Monoclinic Tl4CdHgTe4 from first principles

Tl4CdHgTe4 was derived from Tl2HgSe2 (Pbam; itself a constructed crystal) by replacing 50% of the Hg by Cd in an ordered pattern, then replacing Se by Te.

How was it computed?
The geometry is from PBEsol (VASP, 450 eV cutoff) under symmetry constraints. Values from r2SCAN (VASP) follow a separate relaxation.

Computing times, on virtual CPUs of a shared Intel Xeon server
Method | k-points | One run
PBEsol (VASP) | 4×2×6 | 3.8 min on 1 CPU
r2SCAN (VASP) | 4×2×6 | 4.4 min on 4 CPUs
One run is the wall time to compute the 10-atom cell from scratch, at fixed geometry with those k-points, plus any analysis of its bands, orbitals and charges, which differs between methods.

The cell's proportions changed by 35% as it relaxed. A machine-learned potential finds that this structure, once disturbed, distorts and gains at least 46 meV per atom. Spin-orbit coupling is left out of the properties listed below, though the crystal holds Hg, Te and Tl. Optical values are for the mean permittivity over polarisations, from direct transitions, broadened by 0.1 eV or more, and lack excitons, local fields and phonons. They have a k-mesh of their own, which can leave them a few per cent off. The onset of absorption is not the band gap. In tests on known crystals, it was typically 23% too low in PBEsol and 8% too low in r2SCAN. They have a k-mesh of their own (6×4×8), which can leave them a few per cent off. A review of the runs doubts the reflectance at 589 nm, refractive index at 589 nm, onset of strong absorption (10 per μm) and band gap from r2SCAN (VASP), as this method may have relaxed the cell to another structure than the given one.

Where are the atoms?
data_Tl4CdHgTe4
_symmetry_space_group_name_H-M 'P2/m'
_symmetry_Int_Tables_number 10
_cell_length_a 7.167
_cell_length_b 4.705
_cell_length_c 9.957
_cell_angle_alpha 90
_cell_angle_beta 91.63
_cell_angle_gamma 90
loop_
_atom_site_label
_atom_site_fract_x
_atom_site_fract_y
_atom_site_fract_z
Te1 0.1985 0.5 0.3333
Te2 0.7086 0.5 0.1607
Cd1 0 0.5 0
Hg1 0.5 0.5 0.5
Tl1 0.1422 0 0.6282
Tl2 0.364 0 0.1278

What does the calculation predict?
Property | PBEsol | r2SCAN
Band gap (eV) | 0.00 | 0.26
Formation energy (eV/atom) | −0.135 | −0.269
Volume per atom (Å³) | 33.57 | 37.18
Onset of strong absorption (10 per μm), in eV | n/a | 1.84
Reflectance at 589 nm (%) | 50.9 | 40.9
Refractive index at 589 nm | 4.70 | 4.30

It has no band gap in PBEsol. PBEsol in the program GPAW has no result, as its relaxation didn't settle in 14 steps. PBEsol in the program Quantum ESPRESSO has no result, as it relaxes the crystal to another structure.

What is known of its stability?
At 0 K, PBEsol finds it unstable against strain.